Relaxed crystal structures

Cs2O (Pn-3m), relaxed in r2SCAN+rVV10:
{"group": "Pn-3m", "origin": 2, "cell": {"a": 6.365}, "sites": [["Cs", "4b", 0, 0, 0], ["O", "2a", 0.25, 0.25, 0.25]]}

TiO2 (Pn-3m), relaxed in r2SCAN+rVV10:
{"group": "Pn-3m", "origin": 2, "cell": {"a": 4.204}, "sites": [["O", "4b", 0, 0, 0], ["Ti", "2a", 0.25, 0.25, 0.25]]}

Cs2Pt (Pn-3m), relaxed in r2SCAN+rVV10:
{"group": "Pn-3m", "origin": 2, "cell": {"a": 7.192}, "sites": [["Cs", "4b", 0, 0, 0], ["Pt", "2a", 0.25, 0.25, 0.25]]}

Na2Pt (Pn-3m), relaxed in r2SCAN+rVV10:
{"group": "Pn-3m", "origin": 2, "cell": {"a": 6.175}, "sites": [["Na", "4b", 0, 0, 0], ["Pt", "2a", 0.25, 0.25, 0.25]]}

Rb2Pt (Pn-3m), relaxed in r2SCAN+rVV10:
{"group": "Pn-3m", "origin": 2, "cell": {"a": 7.027}, "sites": [["Rb", "4b", 0, 0, 0], ["Pt", "2a", 0.25, 0.25, 0.25]]}
